Relaxed structures from a DFT study of Ta at the (11-23)[1-100] symmetric tilt grain boundary in hcp Ru

They can include metastable forms and reference structures, such as a clean host or a free molecule. Learned potentials proposed many of the starting structures, and made any amorphous part.

A periodic cell (Ru155Ta), relaxed in r2SCAN with the first 21 atoms held:
156
Lattice="7.0255 -5.8839 0 7.0255 5.8839 0 0 0 26.038" pbc="T T T"
Ru 4.684 -3.165 0
Ru 9.367 -3.165 0
Ru 7.025 2.719 0
Ru 1.209 0.243 0.578
Ru 5.892 0.243 0.578
Ru 10.576 0.243 0.578
Ru 6.915 -2.147 1.208
Ru 4.573 3.737 1.208
Ru 9.257 3.737 1.208
Ru 6.079 -4.632 1.687
Ru 3.737 1.252 1.687
Ru 8.42 1.252 1.687
Ru 7.972 -4.632 24.351
Ru 5.631 1.252 24.351
Ru 10.314 1.252 24.351
Ru 7.135 -2.147 24.83
Ru 4.794 3.737 24.83
Ru 9.478 3.737 24.83
Ru 3.475 0.243 25.46
Ru 8.159 0.243 25.46
Ru 12.842 0.243 25.46
Ru 4.517 -1.294 2.032
Ru 9.199 -1.291 2.031
Ru 6.857 4.593 2.035
Ru 8.4 -3.758 2.557
Ru 6.057 2.126 2.554
Ru 10.741 2.125 2.556
Ru 2.166 -0.334 3.078
Ru 6.849 -0.332 3.074
Ru 11.534 -0.333 3.077
Ru 6.059 -2.788 3.591
Ru 3.717 3.097 3.592
Ru 8.402 3.097 3.594
Ru 6.858 -5.278 4.071
Ru 4.516 0.605 4.075
Ru 9.202 0.607 4.071
Ru 3.723 -1.88 4.541
Ru 8.405 -1.876 4.538
Ru 6.064 4.004 4.545
Ru 2.157 1.541 5.027
Ru 6.842 1.538 5.033
Ru 11.528 1.538 5.031
Ru 1.385 -0.932 5.521
Ru 6.06 -0.928 5.518
Ru 10.752 -0.931 5.522
Ru 6.849 -3.406 6.013
Ru 4.513 2.473 6.014
Ru 9.191 2.473 6.018
Ru 3.719 -0.006 6.492
Ru 8.408 0.004 6.497
Ru 13.089 -0.007 6.504
Ru 4.51 -2.484 7.002
Ru 9.19 -2.48 6.992
Ru 6.848 3.398 6.991
Ru 1.379 0.922 7.48
Ru 6.066 0.911 7.498
Ru 10.747 0.918 7.491
Ru 11.523 -1.551 7.98
Ru 2.157 -1.549 7.978
Ru 6.843 -1.546 7.961
Ru 6.054 -4.036 8.465
Ru 3.72 1.877 8.46
Ru 8.403 1.866 8.462
Ru 4.499 -0.604 8.935
Ru 9.187 -0.62 8.942
Ru 6.856 5.265 8.941
Ru 8.411 -3.107 9.418
Ru 6.048 2.784 9.405
Ru 10.731 2.77 9.424
Ru 2.155 0.325 9.917
Ru 6.852 0.346 9.937
Ru 11.527 0.326 9.929
Ta 6.066 -2.14 10.507
Ru 10.741 -2.144 10.458
Ru 8.395 3.741 10.452
Ru 6.846 -4.654 11.034
Ru 4.511 1.28 10.972
Ru 9.203 1.273 10.995
Ru 8.447 -1.266 11.347
Ru 6.058 4.611 11.332
Ru 3.659 -1.221 11.356
Ru 4.548 -3.784 11.848
Ru 9.25 -3.755 11.81
Ru 6.909 2.15 11.812
Ru 1.254 -0.299 12.406
Ru 10.596 -0.294 12.429
Ru 5.873 -0.208 12.477
Ru 9.345 3.126 13.021
Ru 4.688 3.15 13.026
Ru 7.062 -2.709 13.083
Ru 3.469 -0.261 13.646
Ru 8.158 -0.243 13.602
Ru 12.858 -0.232 13.581
Ru 9.479 -3.738 14.232
Ru 7.133 2.148 14.236
Ru 4.812 -3.716 14.251
Ru 10.32 -1.255 14.711
Ru 5.638 -1.243 14.729
Ru 7.974 4.633 14.712
Ru 7.192 -4.588 15.068
Ru 4.853 1.291 15.067
Ru 9.538 1.289 15.062
Ru 3.308 -2.128 15.589
Ru 8.004 -2.125 15.6
Ru 5.657 3.759 15.59
Ru 2.514 0.333 16.116
Ru 7.205 0.338 16.114
Ru 11.888 0.336 16.102
Ru 5.652 -3.094 16.634
Ru 10.332 -3.095 16.623
Ru 7.993 2.791 16.619
Ru 4.849 -0.605 17.11
Ru 9.537 -0.606 17.105
Ru 7.193 5.276 17.108
Ru 7.987 -4.008 17.574
Ru 5.644 1.875 17.568
Ru 10.329 1.874 17.572
Ru 2.523 -1.542 18.062
Ru 7.208 -1.541 18.064
Ru 11.889 -1.543 18.06
Ru 3.297 0.927 18.558
Ru 7.983 0.928 18.556
Ru 12.665 0.926 18.554
Ru 4.856 -2.478 19.049
Ru 9.541 -2.478 19.047
Ru 7.198 3.407 19.044
Ru 0.963 0.001 19.537
Ru 5.647 0.003 19.537
Ru 10.331 0.002 19.535
Ru 7.197 -3.404 20.026
Ru 4.856 2.481 20.025
Ru 9.539 2.48 20.025
Ru 3.298 -0.925 20.515
Ru 7.982 -0.925 20.516
Ru 12.665 -0.927 20.514
Ru 2.523 1.544 21.011
Ru 7.207 1.544 21.01
Ru 11.891 1.543 21.01
Ru 5.644 -1.871 21.503
Ru 10.328 -1.872 21.502
Ru 7.986 4.011 21.503
Ru 7.192 -5.275 21.963
Ru 4.85 0.61 21.964
Ru 9.535 0.609 21.963
Ru 7.991 -2.785 22.447
Ru 5.649 3.099 22.446
Ru 10.334 3.099 22.446
Ru 2.519 -0.331 22.961
Ru 7.203 -0.331 22.961
Ru 11.887 -0.331 22.961
Ru 5.651 -3.756 23.482
Ru 3.31 2.127 23.483
Ru 7.994 2.128 23.482
Ru 4.852 -1.292 24.011
Ru 9.535 -1.292 24.01
Ru 7.194 4.592 24.01

A periodic cell (Ru155Ta), relaxed in r2SCAN with the first 21 atoms held:
156
Lattice="7.0255 -5.8839 0 7.0255 5.8839 0 0 0 26.038" pbc="T T T"
Ru 4.684 -3.165 0
Ru 9.367 -3.165 0
Ru 7.025 2.719 0
Ru 1.209 0.243 0.578
Ru 5.892 0.243 0.578
Ru 10.576 0.243 0.578
Ru 6.915 -2.147 1.208
Ru 4.573 3.737 1.208
Ru 9.257 3.737 1.208
Ru 6.079 -4.632 1.687
Ru 3.737 1.252 1.687
Ru 8.42 1.252 1.687
Ru 7.972 -4.632 24.351
Ru 5.631 1.252 24.351
Ru 10.314 1.252 24.351
Ru 7.135 -2.147 24.83
Ru 4.794 3.737 24.83
Ru 9.478 3.737 24.83
Ru 3.475 0.243 25.46
Ru 8.159 0.243 25.46
Ru 12.842 0.243 25.46
Ru 4.517 -1.293 2.031
Ru 9.201 -1.292 2.027
Ru 6.857 4.593 2.032
Ru 8.399 -3.758 2.555
Ru 6.057 2.127 2.558
Ru 10.742 2.127 2.559
Ru 2.165 -0.332 3.075
Ru 6.847 -0.331 3.078
Ru 11.534 -0.33 3.074
Ru 6.06 -2.788 3.595
Ru 3.717 3.1 3.594
Ru 8.401 3.094 3.6
Ru 6.858 -5.279 4.077
Ru 4.512 0.61 4.075
Ru 9.198 0.608 4.08
Ru 3.722 -1.878 4.535
Ru 8.398 -1.875 4.529
Ru 6.065 4.005 4.537
Ru 2.158 1.542 5.028
Ru 6.847 1.536 5.03
Ru 11.526 1.537 5.032
Ru 1.386 -0.935 5.523
Ru 6.067 -0.93 5.513
Ru 10.759 -0.924 5.52
Ru 6.851 -3.407 6.024
Ru 4.508 2.482 6.015
Ru 9.188 2.474 6.014
Ru 3.716 0.002 6.509
Ru 8.402 -0.01 6.522
Ru 13.084 -0.004 6.511
Ru 4.505 -2.478 6.995
Ru 9.202 -2.475 6.976
Ru 6.846 3.401 7.002
Ru 1.372 0.9 7.47
Ru 6.066 0.933 7.478
Ru 10.747 0.925 7.478
Ru 11.512 -1.551 7.99
Ru 2.155 -1.55 7.988
Ru 6.825 -1.537 7.969
Ru 6.038 -4.035 8.467
Ru 3.748 1.858 8.484
Ru 8.393 1.879 8.47
Ru 4.513 -0.616 8.945
Ru 9.199 -0.579 8.945
Ru 6.856 5.27 8.947
Ru 3.712 -3.101 9.422
Ta 8.385 -3.109 9.433
Ru 6.047 2.782 9.431
Ru 2.166 0.281 9.943
Ru 6.844 0.318 9.931
Ru 11.527 0.318 9.941
Ru 6.029 -2.122 10.485
Ru 10.751 -2.141 10.482
Ru 8.387 3.733 10.47
Ru 6.817 -4.633 11.033
Ru 4.502 1.274 11
Ru 9.199 1.283 10.981
Ru 6.066 4.616 11.347
Ru 3.713 -1.262 11.355
Ru 8.376 -1.239 11.366
Ru 4.549 -3.741 11.815
Ru 6.914 2.13 11.817
Ru 9.243 -3.752 11.851
Ru 1.219 -0.273 12.42
Ru 5.911 -0.275 12.414
Ru 10.574 -0.255 12.437
Ru 7.014 -2.752 13.021
Ru 4.697 3.145 13.046
Ru 9.36 3.136 13.029
Ru 12.836 -0.256 13.62
Ru 3.474 -0.25 13.621
Ru 8.142 -0.254 13.654
Ru 4.794 -3.738 14.233
Ru 7.13 2.149 14.237
Ru 9.502 -3.726 14.257
Ru 5.644 -1.25 14.707
Ru 10.33 -1.243 14.713
Ru 7.983 4.634 14.707
Ru 7.199 -4.596 15.056
Ru 4.85 1.291 15.071
Ru 9.538 1.292 15.067
Ru 3.315 -2.127 15.587
Ru 7.998 -2.13 15.589
Ru 5.655 3.757 15.593
Ru 2.519 0.329 16.112
Ru 7.206 0.328 16.111
Ru 11.891 0.333 16.112
Ru 5.655 -3.095 16.618
Ru 10.336 -3.096 16.629
Ru 7.993 2.789 16.622
Ru 4.854 -0.609 17.105
Ru 9.537 -0.606 17.107
Ru 7.195 5.277 17.104
Ru 7.987 -4.012 17.569
Ru 5.647 1.873 17.571
Ru 10.329 1.873 17.567
Ru 2.525 -1.543 18.061
Ru 7.209 -1.543 18.06
Ru 11.893 -1.542 18.063
Ru 3.3 0.926 18.556
Ru 7.983 0.928 18.556
Ru 12.667 0.927 18.555
Ru 4.859 -2.479 19.043
Ru 9.541 -2.479 19.047
Ru 7.2 3.405 19.044
Ru 0.965 0.002 19.535
Ru 5.649 0.002 19.535
Ru 10.333 0.001 19.535
Ru 7.198 -3.405 20.024
Ru 4.856 2.479 20.025
Ru 9.541 2.48 20.024
Ru 3.299 -0.928 20.513
Ru 7.982 -0.926 20.514
Ru 12.666 -0.927 20.515
Ru 2.524 1.543 21.01
Ru 7.208 1.543 21.01
Ru 11.892 1.543 21.009
Ru 5.645 -1.873 21.501
Ru 10.329 -1.872 21.502
Ru 7.987 4.011 21.502
Ru 7.194 -5.276 21.962
Ru 4.851 0.609 21.962
Ru 9.535 0.609 21.963
Ru 7.992 -2.784 22.446
Ru 5.65 3.1 22.446
Ru 10.334 3.099 22.446
Ru 2.52 -0.331 22.961
Ru 7.204 -0.331 22.96
Ru 11.888 -0.331 22.96
Ru 5.652 -3.757 23.481
Ru 3.31 2.127 23.482
Ru 7.994 2.128 23.482
Ru 4.852 -1.292 24.01
Ru 9.535 -1.292 24.011
Ru 7.194 4.592 24.01

A slab (Ru155Ta, net moment 1.2 μB), relaxed in r2SCAN with the first 21 atoms held:
156
Lattice="7.0255 -5.8839 0 7.0255 5.8839 0 0 0 37.92" pbc="T T F"
Ru 7.97 -4.627 17.519
Ru 5.629 1.257 17.519
Ru 10.313 1.257 17.519
Ru 7.13 -2.144 17.993
Ru 4.789 3.74 17.993
Ru 9.473 3.74 17.993
Ru 3.472 0.247 18.628
Ru 8.156 0.247 18.628
Ru 12.84 0.247 18.628
Ru 4.683 -3.158 19.201
Ru 9.366 -3.158 19.201
Ru 7.024 2.726 19.201
Ru 1.205 0.25 19.782
Ru 5.889 0.25 19.782
Ru 10.573 0.25 19.782
Ru 6.915 -2.14 20.409
Ru 4.573 3.744 20.409
Ru 9.257 3.744 20.409
Ru 6.074 -4.626 20.891
Ru 3.732 1.258 20.891
Ru 8.415 1.258 20.891
Ru 7.267 -2.712 6.437
Ru 4.865 3.121 6.492
Ru 9.519 3.118 6.487
Ru 3.238 -0.297 6.885
Ru 8.043 -0.328 6.888
Ru 12.658 -0.328 6.948
Ru 4.872 -3.701 7.338
Ru 9.562 -3.661 7.368
Ru 7.205 2.175 7.359
Ta 5.58 -1.205 7.655
Ru 10.306 -1.215 7.787
Ru 7.932 4.652 7.772
Ru 7.214 -4.602 8.242
Ru 4.837 1.306 8.288
Ru 9.566 1.282 8.27
Ru 3.286 -2.159 8.779
Ru 7.985 -2.162 8.798
Ru 5.657 3.727 8.801
Ru 2.51 0.318 9.234
Ru 7.205 0.333 9.244
Ru 11.87 0.317 9.26
Ru 5.647 -3.097 9.741
Ru 7.976 2.813 9.747
Ru 10.31 -3.071 9.754
Ru 4.87 -0.608 10.237
Ru 9.543 -0.597 10.244
Ru 7.208 5.276 10.237
Ru 7.973 -4.011 10.735
Ru 5.636 1.856 10.739
Ru 10.317 1.875 10.747
Ru 2.513 -1.537 11.226
Ru 7.186 -1.544 11.225
Ru 11.88 -1.548 11.232
Ru 3.292 0.938 11.709
Ru 7.978 0.928 11.709
Ru 12.665 0.922 11.708
Ru 4.858 -2.477 12.193
Ru 9.539 -2.48 12.199
Ru 7.195 3.408 12.197
Ru 0.957 0.01 12.697
Ru 5.641 0.014 12.701
Ru 10.323 0.009 12.698
Ru 7.192 -3.402 13.185
Ru 4.851 2.482 13.183
Ru 9.536 2.485 13.187
Ru 3.295 -0.924 13.671
Ru 7.977 -0.927 13.67
Ru 12.661 -0.927 13.666
Ru 2.52 1.546 14.165
Ru 7.203 1.543 14.161
Ru 11.886 1.547 14.167
Ru 5.638 -1.873 14.659
Ru 10.322 -1.872 14.66
Ru 7.98 4.011 14.658
Ru 7.188 -5.271 15.127
Ru 4.846 0.611 15.129
Ru 9.53 0.611 15.128
Ru 7.988 -2.779 15.605
Ru 5.647 3.104 15.609
Ru 10.328 3.105 15.605
Ru 2.513 -0.326 16.122
Ru 7.196 -0.328 16.122
Ru 11.881 -0.325 16.121
Ru 5.648 -3.753 16.641
Ru 3.305 2.132 16.643
Ru 7.989 2.132 16.642
Ru 4.848 -1.285 17.17
Ru 9.531 -1.285 17.17
Ru 7.189 4.597 17.171
Ru 4.514 -1.284 21.236
Ru 9.198 -1.284 21.236
Ru 6.855 4.6 21.236
Ru 8.397 -3.751 21.764
Ru 6.054 2.133 21.764
Ru 10.738 2.133 21.764
Ru 2.165 -0.325 22.285
Ru 6.849 -0.325 22.285
Ru 11.533 -0.325 22.285
Ru 6.061 -2.779 22.797
Ru 3.719 3.105 22.797
Ru 8.402 3.105 22.797
Ru 6.857 -5.274 23.284
Ru 4.515 0.61 23.284
Ru 9.198 0.61 23.284
Ru 3.724 -1.869 23.748
Ru 8.408 -1.869 23.748
Ru 6.066 4.015 23.748
Ru 2.16 1.55 24.238
Ru 6.844 1.55 24.238
Ru 11.527 1.55 24.238
Ru 1.385 -0.917 24.731
Ru 6.068 -0.917 24.731
Ru 10.752 -0.917 24.731
Ru 6.853 -3.392 25.218
Ru 4.511 2.492 25.218
Ru 9.194 2.492 25.218
Ru 3.724 0.007 25.717
Ru 8.407 0.007 25.717
Ru 13.091 0.007 25.717
Ru 4.51 -2.477 26.213
Ru 9.194 -2.477 26.213
Ru 6.852 3.407 26.213
Ru 1.381 0.932 26.687
Ru 6.065 0.932 26.687
Ru 10.748 0.932 26.687
Ru 2.16 -1.534 27.176
Ru 6.843 -1.534 27.176
Ru 11.527 -1.534 27.176
Ru 6.079 -4.006 27.674
Ru 3.737 1.878 27.674
Ru 8.421 1.878 27.674
Ru 4.506 -0.597 28.173
Ru 9.189 -0.596 28.173
Ru 6.848 5.287 28.173
Ru 3.713 -3.075 28.661
Ru 8.397 -3.075 28.661
Ru 6.055 2.809 28.661
Ru 2.178 0.325 29.123
Ru 6.861 0.325 29.123
Ru 11.545 0.325 29.123
Ru 6.091 -2.137 29.664
Ru 10.775 -2.137 29.664
Ru 8.433 3.747 29.664
Ru 6.817 -4.616 30.136
Ru 4.475 1.268 30.136
Ru 9.159 1.268 30.136
Ru 3.74 -1.195 30.556
Ru 8.424 -1.195 30.556
Ru 6.082 4.689 30.556
Ru 4.489 -3.706 30.973
Ru 9.173 -3.706 30.973
Ru 6.831 2.178 30.973
Ru 1.385 -0.274 31.426
Ru 6.068 -0.274 31.426
Ru 10.752 -0.274 31.426

A slab (Ru155Ta, net moment 1 μB), relaxed in r2SCAN with the first 21 atoms held:
156
Lattice="7.0255 -5.8839 0 7.0255 5.8839 0 0 0 37.92" pbc="T T F"
Ru 7.97 -4.627 17.519
Ru 5.629 1.257 17.519
Ru 10.313 1.257 17.519
Ru 7.13 -2.144 17.993
Ru 4.789 3.74 17.993
Ru 9.473 3.74 17.993
Ru 3.472 0.247 18.628
Ru 8.156 0.247 18.628
Ru 12.84 0.247 18.628
Ru 4.683 -3.158 19.201
Ru 9.366 -3.158 19.201
Ru 7.024 2.726 19.201
Ru 1.205 0.25 19.782
Ru 5.889 0.25 19.782
Ru 10.573 0.25 19.782
Ru 6.915 -2.14 20.409
Ru 4.573 3.744 20.409
Ru 9.257 3.744 20.409
Ru 6.074 -4.626 20.891
Ru 3.732 1.258 20.891
Ru 8.415 1.258 20.891
Ru 7.197 -2.757 6.491
Ru 4.855 3.127 6.491
Ru 9.539 3.127 6.491
Ru 3.278 -0.302 6.943
Ru 7.962 -0.302 6.943
Ru 12.645 -0.302 6.943
Ru 4.871 -3.678 7.36
Ru 9.555 -3.678 7.36
Ru 7.213 2.206 7.36
Ru 5.604 -1.213 7.781
Ru 10.288 -1.213 7.781
Ru 7.946 4.671 7.781
Ru 7.219 -4.616 8.257
Ru 4.878 1.268 8.257
Ru 9.561 1.268 8.257
Ru 3.307 -2.156 8.791
Ru 7.99 -2.156 8.791
Ru 5.649 3.727 8.791
Ru 2.5 0.327 9.254
Ru 7.184 0.327 9.254
Ru 11.867 0.327 9.254
Ru 5.635 -3.075 9.743
Ru 10.319 -3.075 9.743
Ru 7.977 2.809 9.743
Ru 4.867 -0.603 10.242
Ru 9.55 -0.603 10.242
Ru 7.209 5.281 10.242
Ru 7.973 -4.014 10.745
Ru 5.631 1.87 10.745
Ru 10.315 1.87 10.745
Ru 2.511 -1.544 11.229
Ru 7.194 -1.544 11.229
Ru 11.878 -1.544 11.229
Ru 3.299 0.928 11.701
Ru 7.982 0.928 11.701
Ru 12.666 0.928 11.702
Ru 4.856 -2.476 12.199
Ru 9.539 -2.476 12.199
Ru 7.197 3.408 12.199
Ru 0.956 0.012 12.697
Ru 5.64 0.013 12.697
Ru 10.324 0.012 12.697
Ru 7.192 -3.4 13.188
Ru 4.85 2.484 13.188
Ru 9.534 2.484 13.188
Ru 3.294 -0.925 13.672
Ru 7.978 -0.926 13.672
Ru 12.661 -0.925 13.672
Ru 2.52 1.545 14.162
Ru 7.204 1.545 14.162
Ru 11.887 1.545 14.162
Ru 5.639 -1.873 14.659
Ru 10.322 -1.873 14.659
Ru 7.98 4.011 14.659
Ru 7.189 -5.273 15.127
Ru 4.847 0.611 15.127
Ru 9.531 0.611 15.128
Ru 7.988 -2.779 15.607
Ru 5.646 3.105 15.607
Ru 10.329 3.105 15.607
Ru 2.513 -0.326 16.122
Ru 7.196 -0.326 16.123
Ru 11.88 -0.327 16.122
Ru 5.647 -3.752 16.642
Ru 3.305 2.131 16.642
Ru 7.989 2.132 16.642
Ru 4.848 -1.285 17.171
Ru 9.532 -1.286 17.17
Ru 7.19 4.598 17.171
Ru 4.515 -1.285 21.235
Ru 9.198 -1.284 21.231
Ru 6.856 4.601 21.236
Ru 8.396 -3.751 21.764
Ru 6.054 2.135 21.764
Ru 10.739 2.135 21.766
Ru 2.164 -0.324 22.282
Ru 6.848 -0.323 22.285
Ru 11.535 -0.323 22.282
Ru 6.061 -2.778 22.801
Ru 3.718 3.108 22.798
Ru 8.403 3.102 22.805
Ru 6.857 -5.276 23.286
Ru 4.512 0.612 23.282
Ru 9.199 0.612 23.287
Ru 3.724 -1.87 23.745
Ru 8.399 -1.866 23.738
Ru 6.067 4.014 23.747
Ru 6.848 1.548 24.239
Ru 11.527 1.545 24.244
Ru 2.159 1.553 24.238
Ru 1.388 -0.92 24.732
Ru 6.068 -0.919 24.716
Ru 10.759 -0.916 24.728
Ru 6.855 -3.394 25.23
Ru 4.51 2.494 25.218
Ru 9.191 2.487 25.22
Ru 3.724 0.01 25.718
Ru 8.408 -0.001 25.735
Ru 13.091 0.004 25.725
Ru 4.51 -2.476 26.211
Ru 9.204 -2.461 26.192
Ru 6.855 3.407 26.217
Ru 1.37 0.915 26.682
Ru 6.07 0.943 26.684
Ru 10.751 0.936 26.688
Ru 2.163 -1.535 27.184
Ru 6.83 -1.518 27.165
Ru 11.518 -1.539 27.187
Ru 6.061 -4.022 27.673
Ru 3.755 1.871 27.682
Ru 8.414 1.886 27.674
Ru 4.508 -0.599 28.176
Ru 9.199 -0.567 28.187
Ru 6.846 5.289 28.184
Ru 3.724 -3.072 28.669
Ta 8.41 -3.066 28.716
Ru 6.056 2.802 28.666
Ru 2.191 0.292 29.143
Ru 6.869 0.311 29.128
Ru 11.552 0.315 29.14
Ru 10.823 -2.156 29.693
Ru 6.048 -2.12 29.68
Ru 8.428 3.731 29.685
Ru 4.485 1.251 30.138
Ru 9.168 1.277 30.137
Ru 6.804 -4.654 30.186
Ru 3.743 -1.209 30.576
Ru 8.405 -1.15 30.642
Ru 6.09 4.67 30.576
Ru 4.483 -3.714 30.994
Ru 9.179 -3.704 31.019
Ru 6.829 2.168 30.983
Ru 1.402 -0.276 31.443
Ru 6.09 -0.28 31.445
Ru 10.751 -0.282 31.442

A slab (Ru155Ta, net moment 1.2 μB), relaxed in r2SCAN with the first 21 atoms held:
156
Lattice="7.0255 -5.8839 0 7.0255 5.8839 0 0 0 37.92" pbc="T T F"
Ru 7.97 -4.627 17.519
Ru 5.629 1.257 17.519
Ru 10.313 1.257 17.519
Ru 7.13 -2.144 17.993
Ru 4.789 3.74 17.993
Ru 9.473 3.74 17.993
Ru 3.472 0.247 18.628
Ru 8.156 0.247 18.628
Ru 12.84 0.247 18.628
Ru 4.683 -3.158 19.201
Ru 9.366 -3.158 19.201
Ru 7.024 2.726 19.201
Ru 1.205 0.25 19.782
Ru 5.889 0.25 19.782
Ru 10.573 0.25 19.782
Ru 6.915 -2.14 20.409
Ru 4.573 3.744 20.409
Ru 9.257 3.744 20.409
Ru 6.074 -4.626 20.891
Ru 3.732 1.258 20.891
Ru 8.415 1.258 20.891
Ru 7.197 -2.757 6.491
Ru 4.855 3.127 6.491
Ru 9.539 3.127 6.491
Ru 3.278 -0.302 6.943
Ru 7.962 -0.302 6.943
Ru 12.645 -0.302 6.943
Ru 4.871 -3.678 7.36
Ru 9.554 -3.678 7.36
Ru 7.213 2.206 7.36
Ru 5.604 -1.213 7.781
Ru 10.288 -1.213 7.781
Ru 7.946 4.671 7.781
Ru 7.219 -4.616 8.257
Ru 4.878 1.268 8.257
Ru 9.561 1.268 8.257
Ru 3.307 -2.156 8.791
Ru 7.99 -2.156 8.791
Ru 5.649 3.727 8.791
Ru 2.5 0.327 9.254
Ru 7.184 0.327 9.254
Ru 11.867 0.327 9.254
Ru 5.635 -3.075 9.743
Ru 10.318 -3.075 9.743
Ru 7.977 2.809 9.743
Ru 4.867 -0.603 10.242
Ru 9.55 -0.603 10.242
Ru 7.208 5.281 10.242
Ru 7.973 -4.014 10.745
Ru 5.631 1.87 10.745
Ru 10.315 1.87 10.745
Ru 2.511 -1.544 11.229
Ru 7.194 -1.544 11.229
Ru 11.878 -1.544 11.229
Ru 3.299 0.928 11.701
Ru 7.982 0.929 11.701
Ru 12.666 0.928 11.701
Ru 4.856 -2.475 12.199
Ru 9.539 -2.476 12.199
Ru 7.197 3.408 12.199
Ru 0.956 0.013 12.697
Ru 5.64 0.013 12.697
Ru 10.323 0.013 12.697
Ru 7.192 -3.4 13.188
Ru 4.85 2.484 13.188
Ru 9.534 2.484 13.188
Ru 3.294 -0.925 13.672
Ru 7.977 -0.925 13.672
Ru 12.661 -0.925 13.672
Ru 2.52 1.545 14.162
Ru 7.204 1.545 14.162
Ru 11.887 1.545 14.162
Ru 5.639 -1.873 14.659
Ru 10.322 -1.873 14.659
Ru 7.98 4.011 14.659
Ru 7.189 -5.273 15.127
Ru 4.847 0.611 15.127
Ru 9.531 0.611 15.127
Ru 7.988 -2.779 15.607
Ru 5.646 3.105 15.607
Ru 10.33 3.105 15.607
Ru 2.513 -0.327 16.122
Ru 7.196 -0.327 16.122
Ru 11.88 -0.326 16.123
Ru 5.647 -3.752 16.642
Ru 3.305 2.131 16.642
Ru 7.989 2.132 16.642
Ru 4.848 -1.286 17.17
Ru 9.532 -1.286 17.17
Ru 7.19 4.598 17.17
Ru 4.515 -1.286 21.236
Ru 9.197 -1.283 21.235
Ru 6.855 4.601 21.238
Ru 8.397 -3.75 21.765
Ru 6.055 2.133 21.762
Ru 10.738 2.133 21.764
Ru 2.165 -0.325 22.285
Ru 6.849 -0.324 22.283
Ru 11.533 -0.324 22.285
Ru 6.06 -2.78 22.797
Ru 3.717 3.106 22.797
Ru 8.402 3.108 22.798
Ru 6.857 -5.273 23.28
Ru 4.516 0.609 23.284
Ru 9.2 0.611 23.279
Ru 8.408 -1.867 23.748
Ru 3.723 -1.87 23.751
Ru 6.065 4.012 23.756
Ru 2.158 1.55 24.241
Ru 6.843 1.548 24.241
Ru 11.527 1.55 24.24
Ru 1.383 -0.922 24.73
Ru 6.063 -0.918 24.73
Ru 10.751 -0.917 24.73
Ru 6.853 -3.392 25.218
Ru 4.513 2.487 25.221
Ru 9.194 2.486 25.223
Ru 3.725 0.005 25.708
Ru 8.413 0.015 25.706
Ru 13.092 0.001 25.716
Ru 4.512 -2.475 26.217
Ru 9.193 -2.471 26.209
Ru 6.846 3.405 26.21
Ru 1.382 0.938 26.694
Ru 6.06 0.921 26.699
Ru 10.748 0.932 26.698
Ru 2.161 -1.537 27.179
Ru 6.849 -1.533 27.175
Ru 11.525 -1.538 27.184
Ru 6.069 -4.025 27.661
Ru 3.736 1.887 27.666
Ru 8.42 1.874 27.662
Ru 4.491 -0.594 28.177
Ru 9.18 -0.604 28.184
Ru 6.847 5.282 28.176
Ru 3.694 -3.082 28.656
Ru 8.429 -3.077 28.668
Ru 6.052 2.815 28.655
Ru 2.173 0.327 29.138
Ru 11.549 0.335 29.134
Ru 6.867 0.367 29.112
Ta 6.081 -2.179 29.732
Ru 10.774 -2.151 29.682
Ru 8.434 3.737 29.661
Ru 6.836 -4.667 30.146
Ru 4.496 1.247 30.126
Ru 9.157 1.275 30.133
Ru 3.715 -1.159 30.637
Ru 8.432 -1.166 30.599
Ru 6.068 4.667 30.568
Ru 4.47 -3.687 31.023
Ru 9.157 -3.72 30.987
Ru 6.827 2.182 30.977
Ru 1.376 -0.331 31.436
Ru 10.762 -0.305 31.42
Ru 6.109 -0.309 31.459
